Relaxed surfaces of Ti5O (C2/c)

Miller indices refer to the conventional cell with roughly a = 9.9 Å, b = 5.1 Å, c = 7.6 Å, beta = 111.3°. A slab's termination, or an adsorbate's site, needn't be the most stable one. Unless it was free, the lattice is the bulk crystal's, which may come from another functional.

A (311) slab (10 O and 50 Ti atoms), relaxed in r2SCAN with the first 24 atoms held:
60
Lattice="9.1135 0 0 2.7928 8.6972 0 0 0 25.0352" pbc="T T F"
O 0 0 10.933
Ti 8.059 1.513 11.854
Ti 1.307 3.207 11.903
Ti 3.688 4.955 11.866
Ti 6.053 6.746 11.872
Ti 8.402 8.482 11.851
O 8.369 3.54 12.058
Ti 1.57 0.334 12.245
Ti 6.317 3.874 12.213
Ti 3.935 2.125 12.251
Ti 8.678 5.568 12.263
Ti 11.128 7.296 12.265
O 7.624 7.081 13.184
Ti 8.519 3.339 14.117
Ti 1.771 5.13 14.122
Ti 4.119 6.866 14.102
Ti 6.57 8.594 14.105
Ti 6.138 1.59 14.154
O 4.086 1.924 14.309
Ti 8.766 0.509 14.502
Ti 2.034 2.257 14.464
Ti 4.395 3.951 14.514
Ti 6.845 5.679 14.516
Ti 9.194 7.415 14.496
Ti 5.117 2.971 7.428
O 7.818 6.782 7.358
Ti 2.698 1.238 7.467
Ti 7.468 4.751 7.491
Ti 9.866 6.459 7.527
Ti 3.108 8.132 7.462
Ti 5.28 0.074 7.813
Ti 3.414 5.371 7.781
Ti 5.795 7.139 7.812
Ti 7.735 1.92 7.86
Ti 10.07 3.622 7.883
O 4.26 1.612 8.698
Ti 0.786 1.338 9.545
Ti 3.214 3.127 9.604
Ti 5.599 4.81 9.616
Ti 7.972 6.586 9.597
Ti 10.332 8.356 9.583
O 3.55 5.154 9.817
Ti 3.509 0.209 10.024
Ti 5.836 1.956 9.991
Ti 8.233 3.743 9.992
Ti 10.607 5.493 9.986
Ti 3.836 7.187 10.011
O 3.343 5.465 15.405
Ti 2.328 6.994 16.305
Ti 4.607 8.646 16.283
Ti 4.181 1.692 16.351
Ti 6.608 3.499 16.415
Ti 8.97 5.235 16.381
Ti 6.865 0.602 16.55
Ti 2.527 4.066 16.625
Ti 4.906 5.854 16.627
Ti 7.317 7.655 16.61
O 8.912 0.283 16.748
Ti 9.177 2.305 16.77
O 8.219 3.81 17.444

A (11-2) slab (8 O and 40 Ti atoms), relaxed in r2SCAN with the first 20 atoms held:
48
Lattice="5.5692 0 0 -1.541 10.5331 0 0 0 26.4927" pbc="T T F"
Ti 4.69 1.045 10.987
Ti 1.897 0.234 11.237
Ti 3.93 3.869 11.647
Ti 1.095 3.033 11.803
O 2.116 4.825 12.024
O -1.439 10.091 12.024
Ti 3.137 6.616 12.245
Ti 0.302 5.78 12.401
Ti 2.335 9.415 12.811
Ti -0.458 8.604 13.06
Ti 3.065 1.654 13.432
Ti 0.372 0.825 13.657
Ti 2.354 4.408 14.029
Ti -0.439 3.598 14.278
Ti 1.594 7.233 14.688
Ti 4.328 6.397 14.844
O 3.335 2.922 15.065
O -0.22 8.188 15.065
Ti 0.801 9.979 15.286
Ti 3.535 9.144 15.442
Ti 0.562 5.449 7.536
Ti 3.46 4.767 7.828
Ti -0.133 8.227 8.06
Ti 2.647 7.362 8.253
Ti 0.681 0.478 8.698
O 4.463 1.439 8.847
Ti 1.898 10.189 8.894
O 0.859 6.745 9.034
Ti -0.159 3.28 9.153
Ti 2.692 2.366 9.377
Ti 4.645 6.113 9.851
Ti 1.847 5.247 10.034
Ti 3.886 8.865 10.352
Ti 1.172 7.986 10.641
Ti 1.531 2.25 15.848
Ti 4.342 1.426 16.097
Ti 0.687 5.014 16.487
Ti 3.545 4.156 16.702
Ti 0.083 7.792 17.099
Ti 2.72 6.816 17.281
Ti 0.829 0.137 17.633
Ti 2.076 9.738 17.715
Ti 0.009 2.786 18.208
O 0.919 6.297 18.247
O 4.613 0.938 18.276
Ti 2.806 1.938 18.377
Ti 4.763 5.417 18.777
Ti 1.969 4.67 18.893

A (11-1) slab (6 O and 30 Ti atoms), relaxed in r2SCAN with the first 12 atoms held:
36
Lattice="5.5692 0 0 0.7951 7.7878 0 0 0 26.3465" pbc="T T F"
Ti 5.028 2.839 11.463
Ti 2.252 3.683 11.55
O 3.233 1.909 11.924
Ti 4.214 0.136 12.297
Ti 1.438 0.98 12.384
Ti 4.226 5.195 13.077
Ti 1.492 6.025 13.26
Ti 3.503 2.438 13.922
Ti 0.627 3.289 14.039
O 5.247 6.757 13.98
Ti 3.433 7.49 14.7
Ti 5.473 0.532 14.883
Ti 1.765 0.99 7.553
Ti 4.57 1.706 7.644
O 0.806 7.715 7.641
Ti 1.695 6.01 8.241
Ti 4.55 6.937 8.39
Ti 0.95 3.155 9.043
Ti 3.809 4.154 9.14
Ti 0.284 0.472 9.797
O 1.988 4.806 9.827
Ti 3.041 1.396 9.927
Ti 5.764 5.549 10.583
Ti 3.021 6.391 10.737
Ti 2.684 4.765 15.579
Ti 5.467 5.613 15.689
O 0.899 3.843 16.006
Ti 1.839 2.05 16.395
Ti 4.637 2.95 16.466
Ti 1.958 7.098 17.228
Ti 3.897 0.3 17.343
Ti 1.161 4.348 17.996
Ti 3.892 5.232 18.014
O 2.063 0.887 18.201
Ti 0.311 1.749 18.675
Ti 3.097 2.592 18.715

A (20-1) slab (12 O and 60 Ti atoms), relaxed in r2SCAN:
72
Lattice="5.101 0 0 0 14.8022 0 0 0 28.8759" pbc="T T F"
O 5.092 2.932 7.584
Ti 0.846 1.512 8.545
Ti 0.741 4.454 8.463
Ti 3.384 11.837 8.506
Ti 3.43 2.993 8.588
Ti 3.38 5.935 8.645
Ti 0.861 7.401 8.56
Ti 0.852 13.276 8.588
Ti 3.428 14.742 8.62
Ti 3.385 8.915 8.691
Ti 0.837 10.365 8.671
O 0.002 5.918 9.733
O 2.542 13.294 9.729
Ti 4.204 1.485 10.79
Ti 1.686 2.959 10.833
Ti 1.654 8.875 10.845
Ti 1.73 0.002 10.855
Ti 4.287 4.453 10.915
Ti 1.683 5.917 10.89
Ti 4.299 7.422 10.875
Ti 4.253 10.366 10.874
Ti 1.755 11.827 10.907
Ti 4.234 13.276 10.894
O 2.538 1.489 12.047
O 5.085 8.89 12.094
Ti 3.354 2.972 13.238
Ti 0.873 4.467 13.206
Ti 3.415 11.863 13.226
Ti 0.841 13.317 13.246
Ti 3.401 0.032 13.265
Ti 0.859 1.503 13.287
Ti 3.385 5.928 13.266
Ti 0.844 7.418 13.297
Ti 3.411 8.895 13.337
Ti 0.807 10.365 13.272
O 2.55 4.447 14.438
O 0 11.848 14.438
Ti 1.69 14.801 15.539
Ti 4.257 1.476 15.579
Ti 1.716 2.965 15.61
Ti 1.747 5.922 15.638
Ti 4.242 7.391 15.589
Ti 1.7 8.862 15.611
Ti 4.26 10.378 15.63
Ti 4.294 13.331 15.604
Ti 4.228 4.426 15.67
Ti 1.686 11.833 15.65
O 0.016 0.003 16.782
O 2.563 7.404 16.829
Ti 3.447 0.018 18.031
Ti 0.802 1.471 18
Ti 3.418 2.977 17.986
Ti 0.814 4.44 17.961
Ti 3.415 5.934 18.043
Ti 3.371 8.891 18.02
Ti 0.867 10.42 17.982
Ti 3.346 11.869 17.969
Ti 0.848 13.329 18.002
Ti 0.897 7.409 18.086
O 5.099 2.975 19.143
O 2.559 10.402 19.147
Ti 1.721 2.958 20.231
Ti 4.264 13.33 20.205
Ti 1.716 14.78 20.185
Ti 4.24 1.493 20.315
Ti 1.671 5.901 20.288
Ti 4.255 7.381 20.331
Ti 1.673 8.954 20.256
Ti 4.249 10.419 20.288
Ti 4.36 4.439 20.413
Ti 1.717 11.859 20.37
O 0.009 5.961 21.292

A (110) slab (6 O and 30 Ti atoms), relaxed in r2SCAN with the first 12 atoms held:
36
Lattice="5.5692 0 0 -2.438 7.1748 0 0 0 27.4679" pbc="T T F"
Ti 2.138 5.144 11.815
Ti 2.606 0.082 12.119
Ti 5.299 0.712 12.703
Ti 3.329 2.825 13.008
Ti 0.595 3.4 13.634
Ti -1.457 5.507 13.933
Ti 1.336 6.149 14.488
O 0 0 14.643
O -1.219 3.587 14.643
Ti 1.795 1.026 14.799
Ti 4.588 1.667 15.354
Ti 2.536 3.775 15.653
Ti -0.943 6.05 7.531
Ti 4.92 0.709 7.802
Ti 2.011 1.447 8.276
Ti 0.005 3.565 8.606
Ti 2.93 4.221 9.129
Ti 0.91 6.34 9.494
Ti -1.846 6.889 10.03
O 1.128 4.401 10.133
O 2.346 0.817 10.218
Ti 4.178 1.808 10.278
Ti 1.358 2.478 10.858
Ti -0.702 4.53 11.17
Ti -0.183 4.407 16.27
Ti 3.375 6.401 16.598
Ti 2.949 0.004 17.172
Ti 0.932 2.085 17.441
Ti 3.69 2.729 18.11
Ti 1.708 4.794 18.488
Ti -0.882 5.342 18.86
Ti 5.015 0.351 19.036
O 1.868 2.906 19.153
O 0.803 6.487 19.254
Ti 2.258 0.998 19.642
Ti 0.007 2.817 19.94

A (310) slab (8 O and 40 Ti atoms), relaxed in r2SCAN:
48
Lattice="7.5777 0 0 1.7918 8.9356 0 0 0 24.9021" pbc="T T F"
Ti 1.315 6.396 7.631
Ti 1.04 1.03 7.672
Ti 5.966 0.07 8.075
Ti 7.444 3.96 8.188
O 1.765 4.582 8.386
O 5.503 4.598 8.356
Ti 4.83 2.669 8.603
Ti 6.38 6.504 8.61
Ti 3.66 5.282 8.987
Ti 3.313 0.177 9.141
Ti 2.236 2.913 9.514
Ti 2.509 8 9.454
Ti 7.215 1.729 9.955
Ti 8.668 5.485 10.223
Ti 5.97 4.361 10.526
Ti 7.467 8.251 10.716
Ti 4.768 6.993 11.102
O 5.567 8.925 11.141
O 7.573 0.015 11.151
Ti 4.557 1.924 11.187
Ti 1.887 0.716 11.543
Ti 3.413 4.557 11.725
Ti 0.767 3.403 12.079
Ti 2.173 7.273 12.308
Ti 7.196 6.03 12.594
Ti 6.811 0.965 12.823
Ti 5.956 8.746 13.177
Ti 5.691 3.652 13.359
Ti 3.021 2.444 13.715
O 3.802 4.378 13.761
O 7.582 4.352 13.751
Ti 4.601 6.31 13.8
Ti 1.902 5.052 14.186
Ti 1.608 0.007 14.376
Ti 8.279 7.818 14.679
Ti 7.941 2.639 14.947
Ti 5.342 1.455 15.388
Ti 6.86 5.303 15.448
Ti 4.265 4.191 15.761
Ti 5.71 8.022 15.915
Ti 2.748 1.699 16.3
Ti 2.99 6.8 16.292
O 3.866 8.705 16.546
O 7.605 8.721 16.516
Ti 0.134 0.408 16.714
Ti 1.612 4.298 16.828
Ti 6.538 3.338 17.231
Ti 8.055 6.908 17.271

A (21-1) slab (12 O and 60 Ti atoms), relaxed in r2SCAN:
72
Lattice="9.1346 0 0 -0.4648 11.2675 0 0 0 23.9961" pbc="T T F"
Ti 2.545 2.272 7.511
O 5.787 6.843 7.505
Ti 4.04 11.197 7.497
Ti 0.695 4.484 7.631
Ti 5.988 8.903 7.631
O 5.981 1.205 7.688
Ti 7.905 6.82 7.656
Ti 7.456 2.505 7.836
Ti 3.817 7.105 8.045
Ti 1.721 9.321 7.999
Ti 0.341 0.438 8.085
Ti 5.724 4.85 8.072
Ti 6.859 0.042 9.111
Ti 4.927 2.269 9.052
Ti 3.07 4.509 9.115
Ti 8.31 9.142 9.058
Ti 1.088 6.677 9.221
O 2.635 8.081 9.355
O 2.919 2.455 9.495
Ti 2.663 0.399 9.634
Ti 7.998 4.848 9.644
Ti 4.186 9.461 9.631
Ti 0.861 2.66 9.705
Ti 6.088 7.058 9.703
Ti 1.523 9.057 10.804
Ti 0.112 0.063 10.86
Ti 7.277 2.291 10.866
Ti 5.379 4.63 10.859
Ti 3.452 6.873 10.872
O 8.815 3.632 11.127
O 8.615 9.267 11.106
Ti 5.131 0.436 11.411
Ti 1.273 4.966 11.382
Ti 8.443 7.23 11.407
Ti 6.571 9.49 11.427
Ti 3.132 2.684 11.5
Ti 2.503 0.176 12.496
Ti 0.504 2.424 12.585
Ti 7.733 4.637 12.569
Ti 5.862 6.898 12.589
Ti 3.897 9.161 12.614
O 5.69 4.86 12.89
O 5.49 10.495 12.87
Ti 7.493 0.569 13.13
Ti 5.523 2.797 13.136
Ti 1.718 7.254 13.124
Ti -0.209 9.498 13.137
Ti 3.647 5.07 13.192
Ti 4.774 0.2 14.292
Ti 8.217 7.069 14.293
Ti 2.972 2.461 14.362
Ti 0.984 4.667 14.365
Ti 6.306 9.279 14.352
O 2.716 0.405 14.502
O 2.535 6.047 14.641
Ti 4.082 7.45 14.775
Ti 0.707 0.591 14.944
Ti 7.91 2.818 14.885
Ti 5.995 4.986 14.938
Ti 2.1 9.618 14.881
Ti 5.293 2.422 15.911
Ti 8.58 9.277 15.924
Ti 3.449 4.807 15.998
Ti 1.353 7.022 15.951
Ti 7.313 0.355 16.16
O 8.788 1.655 16.308
Ti 6.4 7.307 16.34
Ti 8.316 5.225 16.365
Ti 4.475 9.643 16.365
Ti 3.09 0.588 16.485
Ti 1.13 2.931 16.499
O 8.518 7.285 16.491

A (311) slab (20 O and 100 Ti atoms), relaxed in r2SCAN:
120
Lattice="9.1346 0 0 3.5619 17.3542 0 0 0 25.9535" pbc="T T F"
O 9.124 0.105 7.569
Ti 1.13 1.482 8.246
O 3.135 1.856 8.275
O 9.463 10.504 8.311
Ti 7.824 3.293 8.395
Ti 5.434 5.006 8.388
Ti 2.972 6.74 8.396
Ti 7.411 10.231 8.425
Ti 4.986 11.926 8.355
Ti 11.722 13.652 8.414
Ti 9.245 15.428 8.405
Ti 9.763 8.463 8.465
Ti 6.97 17.159 8.5
Ti 7.546 0.396 8.635
Ti 4.336 16.013 8.589
Ti 5.11 2.198 8.728
Ti 2.865 3.885 8.749
Ti 9.599 5.608 8.712
Ti 6.801 14.232 8.703
Ti 7.165 7.391 8.814
Ti 4.849 9.09 8.828
Ti 2.308 10.86 8.776
Ti 9.197 12.53 8.771
O 6.258 3.628 9.63
O 3.46 12.306 9.645
Ti 11.247 15.576 10.381
Ti 2.977 1.657 10.513
Ti 9.684 3.332 10.506
Ti 7.381 5.101 10.535
Ti 4.924 6.846 10.465
Ti 2.606 8.569 10.523
Ti 9.305 10.314 10.544
Ti 6.885 12.006 10.528
Ti 4.568 13.795 10.522
Ti 8.931 17.258 10.522
O 9.418 5.389 10.749
O 6.614 14.067 10.731
Ti 0.415 0.467 10.904
Ti 7.076 2.206 10.9
Ti 9.132 7.446 10.941
Ti 6.761 9.148 10.93
Ti 4.295 10.921 10.933
Ti 8.651 14.395 10.946
Ti 6.332 16.125 10.931
Ti 4.724 3.909 10.973
Ti 2.31 5.711 10.955
Ti 11.069 12.59 11.003
O 3.426 7.182 11.88
O 9.781 15.868 11.86
Ti 10.906 17.33 12.738
Ti 4.937 1.766 12.753
Ti 2.57 3.457 12.788
Ti 9.254 5.188 12.791
Ti 6.865 6.904 12.829
Ti 4.559 8.654 12.755
Ti 2.153 10.437 12.761
Ti 8.919 12.125 12.804
Ti 6.455 13.867 12.778
Ti 4.066 15.582 12.796
O 0.232 0.286 12.953
O 6.581 8.954 13.001
Ti 9.082 2.336 13.124
Ti 10.591 14.469 13.15
Ti 2.254 0.586 13.199
Ti 6.694 4.052 13.163
Ti 4.243 5.783 13.165
Ti 1.876 7.474 13.201
Ti 8.604 9.264 13.215
Ti 6.309 11.012 13.158
Ti 3.92 12.727 13.175
Ti 8.222 16.157 13.193
O 3.387 2.057 14.074
O 9.729 10.726 14.093
Ti 0.052 0.092 15.023
Ti 6.816 1.793 15.013
Ti 4.503 3.529 14.998
Ti 2.089 5.33 14.98
Ti 6.398 8.772 15.05
Ti 4.043 10.469 15.022
Ti 10.858 12.199 15.007
Ti 8.44 14.004 14.951
Ti 6.08 15.673 15.021
Ti 8.872 7.033 15.054
O 6.53 3.851 15.205
O 3.761 12.527 15.223
Ti 4.207 0.671 15.43
Ti 8.567 4.139 15.419
Ti 6.264 5.908 15.447
Ti 3.836 7.583 15.44
Ti 10.579 9.335 15.432
Ti 5.807 12.799 15.431
Ti 3.49 14.588 15.425
Ti 10.205 16.28 15.409
Ti 1.889 2.393 15.488
Ti 8.263 11.018 15.573
O 9.69 5.611 16.323
O 6.915 14.288 16.308
Ti 1.964 0.15 17.126
Ti 8.782 1.849 17.14
Ti 6.349 3.632 17.242
Ti 3.948 5.355 17.204
Ti 1.703 7.041 17.226
Ti 10.313 14.064 17.183
Ti 8.067 15.734 17.178
Ti 8.402 8.844 17.318
Ti 3.574 12.362 17.25
Ti 6.039 10.581 17.364
Ti 6.184 0.776 17.489
Ti 3.405 9.435 17.453
Ti 10.264 11.166 17.549
Ti 7.788 12.942 17.539
Ti 12.099 16.363 17.529
Ti 3.841 2.5 17.557
Ti 1.379 4.234 17.565
Ti 8.124 5.947 17.559
Ti 5.389 14.668 17.598
O 10.046 16.09 17.643
O 3.678 7.383 17.678
Ti 5.683 7.757 17.707
O 6.823 9.134 18.384

A (11-2) slab (16 O and 80 Ti atoms), relaxed in r2SCAN:
96
Lattice="5.5692 0 0 2.4871 21.0663 0 0 0 27.089" pbc="T T F"
Ti 4.499 16.077 7.55
Ti 1.811 15.242 7.988
Ti 3.837 18.851 8.126
Ti 5.537 8.321 8.169
Ti 2.756 7.547 8.265
Ti 6.611 17.941 8.303
Ti 0.589 0.563 8.75
Ti 4.791 10.991 8.677
O 4.355 1.553 8.842
O 1.018 6.692 8.793
Ti 2.018 10.16 8.813
O 3.004 11.963 8.796
Ti 5.842 20.783 8.934
Ti 3.913 13.809 9.07
O 4.813 17.342 9.077
Ti 5.358 3.286 9.418
Ti 6.799 12.837 9.424
Ti 2.566 2.345 9.471
Ti 4.773 6.173 9.752
Ti 3.021 16.729 9.885
Ti 1.822 5.208 9.959
Ti 5.776 15.835 10.061
Ti 3.975 8.784 10.402
Ti 7.838 19.479 10.382
Ti 1.26 7.993 10.538
Ti 5.144 18.546 10.722
Ti 3.242 11.533 10.934
Ti 4.608 1.091 11.03
Ti 6.012 10.722 11.198
Ti 1.848 0.243 11.297
Ti 2.377 14.444 11.489
Ti 3.896 3.864 11.662
Ti 1.079 3.049 11.845
Ti 5.155 13.547 11.769
O 2.093 4.85 11.997
O 4.204 10.058 12.028
O 6.14 15.346 12.027
O 2.525 20.671 12.096
Ti 5.839 5.814 12.311
Ti 3.125 6.618 12.263
Ti 7.137 17.146 12.252
Ti 4.313 16.264 12.464
Ti 2.389 9.393 12.794
Ti 6.306 20.01 12.867
Ti 5.179 8.56 13.062
Ti 3.511 19.151 13.087
Ti 1.588 12.167 13.349
Ti 2.983 1.68 13.471
Ti 4.482 11.332 13.618
Ti 0.308 0.846 13.74
Ti 2.286 4.452 14.027
Ti 6.441 14.928 14.002
Ti 3.646 14.069 14.222
Ti 5.077 3.619 14.295
Ti 5.639 17.815 14.625
Ti 4.34 6.395 14.826
Ti 1.626 7.199 14.778
Ti 2.816 16.933 14.837
O 1.858 13.408 14.993
O 3.262 2.955 15.061
O 5.372 8.163 15.092
O 3.812 18.733 15.062
Ti 6.386 9.964 15.244
Ti 4.797 20.532 15.32
Ti 3.569 9.149 15.427
Ti 7.576 19.635 15.6
Ti 5.617 12.769 15.792
Ti 1.453 2.291 15.891
Ti 2.858 11.922 16.059
Ti 4.224 1.48 16.155
Ti 4.808 15.533 16.367
Ti 0.636 5.019 16.551
Ti 3.49 4.229 16.687
Ti 2.114 14.6 16.707
Ti 4.176 18.244 17.028
Ti 5.643 7.805 17.13
Ti 6.931 17.35 17.204
Ti 2.693 6.84 17.337
Ti 4.899 10.668 17.618
Ti 0.666 0.175 17.665
Ti 2.107 9.727 17.671
O 5.139 16.737 18.012
Ti 6.039 20.27 18.019
O 3.111 11.46 18.247
Ti 4.11 13.296 18.155
O 4.462 1.05 18.293
Ti 5.447 2.853 18.276
O 0.878 6.321 18.296
Ti 6.877 12.45 18.339
Ti 2.674 2.022 18.412
Ti 4.709 5.466 18.824
Ti 3.341 16.138 18.786
Ti 1.928 4.691 18.92
Ti 6.116 15.228 18.963
Ti 2.572 18.837 19.101
Ti 5.453 18.002 19.539
